Relaxed structures: BaAgF6

In BaAgF6, every F atom was replaced by Cl or Br. Each began in the structure of BaAgF6, and the atoms and the lattice relaxed within its symmetry.

BaAgF6 (R-3m), relaxed in PBEsol (our DFT code):
{"group": "R-3m", "cell": {"a": 7.53, "c": 7.132}, "sites": [["Ag", "3a", 0, 0, 0], ["Ba", "3b", 0, 0, 0.5], ["F", "18h", 0.0981, 0.549, 0.8431]]}

BaAgF6 (R-3m), relaxed in SOGGA (VASP):
{"group": "R-3m", "cell": {"a": 7.505, "c": 7.108}, "sites": [["Ag", "3a", 0, 0, 0], ["Ba", "3b", 0, 0, 0.5], ["F", "18h", 0.0978, 0.5489, 0.8437]]}

BaAgF6 (R-3m), relaxed in HSE06 (our DFT code):
{"group": "R-3m", "cell": {"a": 7.603, "c": 7.22}, "sites": [["Ag", "3a", 0, 0, 0], ["Ba", "3b", 0, 0, 0.5], ["F", "18h", 0.1008, 0.5504, 0.8385]]}

BaAgCl6 (R-3m), unstable to distortion according to a learned potential, relaxed in HSE06 (our DFT code):
{"group": "R-3m", "cell": {"a": 9.739, "c": 7.805}, "sites": [["Ag", "3a", 0, 0, 0], ["Ba", "3b", 0, 0, 0.5], ["Cl", "18h", 0.1002, 0.5501, 0.8568]]}

BaAgBr6 (R-3m), unstable to distortion according to a learned potential, relaxed in SOGGA (VASP):
{"group": "R-3m", "cell": {"a": 10.184, "c": 7.945}, "sites": [["Ag", "3a", 0, 0, 0], ["Ba", "3b", 0, 0, 0.5], ["Br", "18h", 0.0935, 0.5468, 0.8558]]}

BaAgBr6 (R-3m), unstable to distortion according to a learned potential, relaxed in HSE06 (our DFT code):
{"group": "R-3m", "cell": {"a": 10.626, "c": 7.982}, "sites": [["Ag", "3a", 0, 0, 0], ["Ba", "3b", 0, 0, 0.5], ["Br", "18h", 0.0994, 0.5497, 0.8606]]}
